Relaxed surfaces of Nb3Al (Pm-3n)

Miller indices refer to the conventional cell with roughly a = 5.2 Å. A slab's termination, or an adsorbate's site, needn't be the most stable one. Unless it was free, the lattice is the bulk crystal's, which may come from another functional.

A (100) slab with AlNb2 beyond the crystal's formula (6 Al and 17 Nb atoms), relaxed in r2SCAN:
23
Lattice="5.1845 0 0 0 5.1845 0 0 0 27.7412" pbc="T T F"
Al 0 0 7.453
Nb 2.592 1.338 7.57
Nb 2.592 3.847 7.57
Nb 0 2.592 8.597
Nb 1.3 0 9.98
Nb 3.884 0 9.98
Al 2.592 2.592 10.053
Nb 0 2.592 11.319
Al 0 0 12.569
Nb 2.592 1.277 12.569
Nb 2.592 3.908 12.569
Nb 0 2.592 13.871
Nb 1.316 0 15.172
Nb 3.869 0 15.172
Al 2.592 2.592 15.172
Nb 0 2.592 16.422
Al 0 0 17.688
Nb 2.592 1.292 17.761
Nb 2.592 3.892 17.761
Nb 0 2.592 19.145
Nb 1.255 0 20.171
Nb 3.93 0 20.171
Al 2.592 2.592 20.288

A (100) slab (10 Al and 30 Nb atoms), relaxed in r2SCAN:
40
Lattice="5.1845 0 0 0 10.3689 0 0 0 27.7412" pbc="T T F"
Nb 2.592 0 7.507
Al 2.592 2.569 8.678
Al 2.592 7.8 8.678
Nb 0 1.265 8.777
Nb 0 3.953 8.842
Nb 0 6.416 8.842
Nb 0 9.104 8.777
Nb 2.592 0 9.931
Nb 2.592 5.184 9.875
Nb 1.294 2.629 11.247
Nb 3.89 2.629 11.247
Nb 1.294 7.74 11.247
Nb 3.89 7.74 11.247
Al 0 0 11.314
Al 0 5.184 11.338
Nb 2.592 0 12.542
Nb 2.592 5.184 12.606
Nb 0 1.282 13.871
Al 2.592 2.571 13.871
Nb 0 3.885 13.871
Nb 0 6.484 13.871
Al 2.592 7.798 13.871
Nb 0 9.087 13.871
Nb 2.592 5.184 15.136
Nb 2.592 0 15.199
Al 0 0 16.427
Al 0 5.184 16.403
Nb 1.294 2.629 16.494
Nb 3.89 2.629 16.494
Nb 1.294 7.74 16.494
Nb 3.89 7.74 16.494
Nb 2.592 0 17.81
Nb 2.592 5.184 17.867
Nb 0 3.953 18.9
Nb 0 6.416 18.9
Nb 0 1.265 18.964
Nb 0 9.104 18.964
Al 2.592 2.569 19.063
Al 2.592 7.8 19.063
Nb 2.592 0 20.234

A (100) slab with Nb6 beyond the crystal's formula (8 Al and 30 Nb atoms), relaxed in r2SCAN:
38
Lattice="7.3319 0 0 0 7.3319 0 0 0 25.1489" pbc="T T F"
Nb 3.666 0 7.435
Al 0 3.666 7.395
Nb 6.451 0.961 7.56
Nb 4.626 2.785 7.56
Nb 2.705 4.547 7.56
Nb 0.881 6.371 7.56
Nb 1.861 1.805 8.551
Nb 5.471 5.527 8.551
Nb 6.408 2.742 9.931
Nb 0.924 4.59 9.931
Al 0 0 10.039
Nb 4.573 0.907 10.002
Al 3.666 3.666 10.039
Nb 2.759 6.425 10.002
Nb 1.826 1.84 11.3
Nb 5.506 5.492 11.3
Al 3.666 0 12.574
Nb 6.406 0.923 12.574
Nb 4.589 2.74 12.574
Al 0 3.666 12.574
Nb 2.743 4.592 12.574
Nb 0.926 6.409 12.574
Nb 1.826 1.84 13.849
Nb 5.506 5.492 13.849
Al 0 0 15.11
Nb 4.573 0.907 15.147
Al 3.666 3.666 15.11
Nb 2.759 6.425 15.147
Nb 6.408 2.742 15.218
Nb 0.924 4.59 15.218
Nb 1.861 1.805 16.598
Nb 5.471 5.527 16.598
Nb 6.451 0.961 17.589
Nb 4.626 2.785 17.589
Nb 2.705 4.547 17.589
Nb 0.881 6.371 17.589
Nb 3.666 0 17.714
Al 0 3.666 17.754

A (100) slab with Al4Nb2 beyond the crystal's formula (12 Al and 26 Nb atoms), relaxed in r2SCAN:
38
Lattice="7.3319 0 0 0 7.3319 0 0 0 25.1489" pbc="T T F"
Al 3.687 -0.001 7.434
Al 0.001 3.645 7.434
Nb 6.482 0.85 7.541
Nb 0.922 6.41 7.549
Nb 2.674 4.657 7.565
Al 4.575 2.757 7.736
Nb 1.791 1.824 8.543
Nb 5.508 5.541 8.543
Nb 4.653 0.87 9.983
Nb 6.462 2.679 9.983
Al 3.641 3.691 10.036
Nb 0.899 4.561 9.964
Nb 2.771 6.433 9.964
Al 0.034 7.298 10.036
Nb 1.808 1.866 11.274
Nb 5.466 5.524 11.274
Al 3.666 0 12.574
Nb 6.418 0.914 12.59
Nb 4.579 2.753 12.557
Al 0 3.666 12.574
Nb 2.753 4.579 12.592
Nb 0.914 6.418 12.559
Nb 1.866 1.808 13.875
Nb 5.524 5.466 13.875
Al 7.298 0.034 15.113
Al 3.691 3.641 15.113
Nb 4.561 0.899 15.184
Nb 6.433 2.771 15.184
Nb 0.87 4.653 15.166
Nb 2.679 6.462 15.166
Nb 1.824 1.791 16.605
Nb 5.541 5.508 16.605
Al 2.757 4.575 17.413
Nb 6.41 0.922 17.6
Nb 4.657 2.674 17.584
Nb 0.85 6.482 17.608
Al 3.645 0.001 17.715
Al -0.001 3.687 17.715

A (100) slab with Al6 beyond the crystal's formula (14 Al and 24 Nb atoms), relaxed in r2SCAN:
38
Lattice="5.1845 0 0 0 10.3689 0 0 0 25.1489" pbc="T T F"
Al 0 0.047 7.421
Al 0 5.137 7.421
Nb 1.339 7.777 7.52
Nb 3.846 7.777 7.52
Al 1.306 2.592 7.725
Al 3.878 2.592 7.725
Nb 2.592 5.249 8.516
Nb 2.592 10.304 8.516
Nb 0 6.459 9.925
Nb 0 9.094 9.925
Nb 0 1.278 10.032
Nb 0 3.906 10.032
Al 2.592 7.777 10.022
Al 2.592 2.592 10.079
Nb 2.592 0.001 11.255
Nb 2.592 5.184 11.255
Al 0 0 12.574
Nb 1.31 2.592 12.574
Nb 3.874 2.592 12.574
Al 0 5.184 12.574
Nb 1.31 7.777 12.575
Nb 3.874 7.777 12.575
Nb 2.592 -0.001 13.894
Nb 2.592 5.185 13.894
Al 2.592 2.592 15.127
Nb 0 6.463 15.117
Al 2.592 7.777 15.07
Nb 0 9.091 15.117
Nb 0 1.275 15.224
Nb 0 3.91 15.224
Nb 2.592 0.064 16.633
Nb 2.592 5.12 16.633
Al 1.306 7.777 17.424
Al 3.878 7.777 17.424
Nb 1.339 2.592 17.629
Nb 3.846 2.592 17.629
Al 0 5.232 17.728
Al 0 10.322 17.728

A (100) slab with Al6Nb beyond the crystal's formula (10 Al and 13 Nb atoms), relaxed in r2SCAN:
23
Lattice="5.1845 0 0 0 5.1845 0 0 0 27.7412" pbc="T T F"
Al 0 0 7.453
Al 2.592 1.309 7.731
Al 2.592 3.875 7.731
Nb 0 2.592 8.486
Nb 1.273 0 10.011
Nb 3.911 0 10.011
Al 2.592 2.592 10.082
Nb 0 2.592 11.215
Al 0 0 12.58
Nb 2.592 1.292 12.589
Nb 2.592 3.893 12.589
Nb 0 2.592 13.871
Nb 1.301 0 15.153
Nb 3.884 0 15.153
Al 2.592 2.592 15.161
Nb 0 2.592 16.527
Al 0 0 17.659
Nb 2.592 1.319 17.73
Nb 2.592 3.866 17.73
Nb 0 2.592 19.255
Al 1.283 0 20.011
Al 3.902 0 20.011
Al 2.592 2.592 20.288

A (100) slab with Al9Nb beyond the crystal's formula (16 Al and 22 Nb atoms), relaxed in r2SCAN:
38
Lattice="7.3319 0 0 0 7.3319 0 0 0 25.1489" pbc="T T F"
Al 0.036 3.698 7.452
Nb 2.77 4.562 7.489
Al 3.634 7.296 7.452
Al 4.61 2.722 7.726
Al 0.905 6.427 7.697
Al 6.441 0.891 7.799
Nb 1.875 1.951 8.505
Nb 5.381 5.457 8.505
Nb 4.583 0.861 10.005
Nb 6.471 2.749 10.005
Al 3.681 3.651 10.028
Nb 0.973 4.55 9.992
Nb 2.782 6.359 9.992
Al 0.021 7.311 10.093
Nb 1.849 1.848 11.213
Nb 5.484 5.483 11.213
Nb 6.423 0.909 12.541
Al 3.666 0 12.574
Nb 4.578 2.754 12.578
Al 0 3.666 12.574
Nb 2.754 4.578 12.571
Nb 0.909 6.423 12.608
Nb 1.848 1.849 13.936
Nb 5.483 5.484 13.936
Al 7.311 0.021 15.056
Al 3.651 3.681 15.12
Nb 0.861 4.583 15.144
Nb 2.749 6.471 15.144
Nb 4.55 0.973 15.157
Nb 6.359 2.782 15.157
Nb 1.951 1.875 16.644
Nb 5.457 5.381 16.644
Al 0.891 6.441 17.35
Al 2.722 4.61 17.423
Al 6.427 0.905 17.452
Al 3.698 0.036 17.697
Nb 4.562 2.77 17.66
Al 7.296 3.634 17.697

A (100) slab with Al3Nb beyond the crystal's formula (10 Al and 22 Nb atoms), relaxed in r2SCAN:
32
Lattice="7.3319 0 0 0 7.3319 0 0 0 25.1489" pbc="T T F"
Al 1.833 1.833 7.494
Al 0.013 0.013 8.714
Al 3.653 3.653 8.714
Nb 4.494 0.927 8.78
Nb 6.504 2.739 8.78
Nb 0.927 4.494 8.78
Nb 2.739 6.504 8.78
Nb 5.499 5.499 9.83
Nb 1.833 1.833 10.102
Nb 6.407 0.91 11.254
Nb 4.591 2.756 11.254
Al 7.309 3.689 11.312
Nb 2.756 4.591 11.254
Nb 0.91 6.407 11.254
Al 3.689 7.309 11.312
Nb 1.833 1.833 12.574
Nb 5.499 5.499 12.574
Al 3.689 3.689 13.837
Al 7.309 7.309 13.837
Nb 4.591 0.91 13.895
Nb 6.407 2.756 13.895
Nb 0.91 4.591 13.895
Nb 2.756 6.407 13.895
Nb 1.833 1.833 15.047
Nb 5.499 5.499 15.318
Al 3.653 0.013 16.435
Nb 6.504 0.927 16.369
Nb 4.494 2.739 16.369
Al 0.013 3.653 16.435
Nb 2.739 4.494 16.369
Nb 0.927 6.504 16.369
Al 1.833 1.833 17.655

A (100) slab with Nb beyond the crystal's formula (5 Al and 16 Nb atoms), relaxed in r2SCAN:
21
Lattice="5.1845 0 0 0 5.1845 0 0 0 27.7412" pbc="T T F"
Nb 0 2.592 7.476
Al 2.592 2.592 8.673
Nb 1.251 0 8.761
Nb 3.934 0 8.761
Nb 0 2.592 9.9
Al 0 0 11.311
Nb 2.592 1.289 11.26
Nb 2.592 3.896 11.26
Nb 0 2.592 12.58
Nb 1.303 0 13.871
Nb 3.882 0 13.871
Al 2.592 2.592 13.871
Nb 0 2.592 15.161
Al 0 0 16.43
Nb 2.592 1.289 16.481
Nb 2.592 3.896 16.481
Nb 0 2.592 17.841
Nb 1.251 0 18.98
Nb 3.934 0 18.98
Al 2.592 2.592 19.068
Nb 0 2.592 20.265
